Relaxed crystal structures

HgFe2O4 (Fd-3m), relaxed in r2SCAN+U+rVV10:
{"group": "Fd-3m", "origin": 2, "cell": {"a": 8.781}, "sites": [["Hg", "8a", 0.125, 0.125, 0.125], ["Fe", "16d", 0.5, 0.5, 0.5], ["O", "32e", 0.2694, 0.2694, 0.2694]]}

MnRh2O4 (Fd-3m), relaxed in r2SCAN+U+rVV10:
{"group": "Fd-3m", "origin": 2, "cell": {"a": 8.608}, "sites": [["Mn", "8a", 0.125, 0.125, 0.125], ["Rh", "16d", 0.5, 0.5, 0.5], ["O", "32e", 0.2625, 0.2625, 0.2625]]}

CoGa2O4 (Fd-3m), relaxed in r2SCAN+U+rVV10:
{"group": "Fd-3m", "origin": 2, "cell": {"a": 8.332}, "sites": [["Co", "8a", 0.125, 0.125, 0.125], ["Ga", "16d", 0.5, 0.5, 0.5], ["O", "32e", 0.262, 0.262, 0.262]]}

CdFe2O4 (Fd-3m), relaxed in r2SCAN+U+rVV10:
{"group": "Fd-3m", "origin": 2, "cell": {"a": 8.708}, "sites": [["Cd", "8a", 0.125, 0.125, 0.125], ["Fe", "16d", 0.5, 0.5, 0.5], ["O", "32e", 0.2672, 0.2672, 0.2672]]}
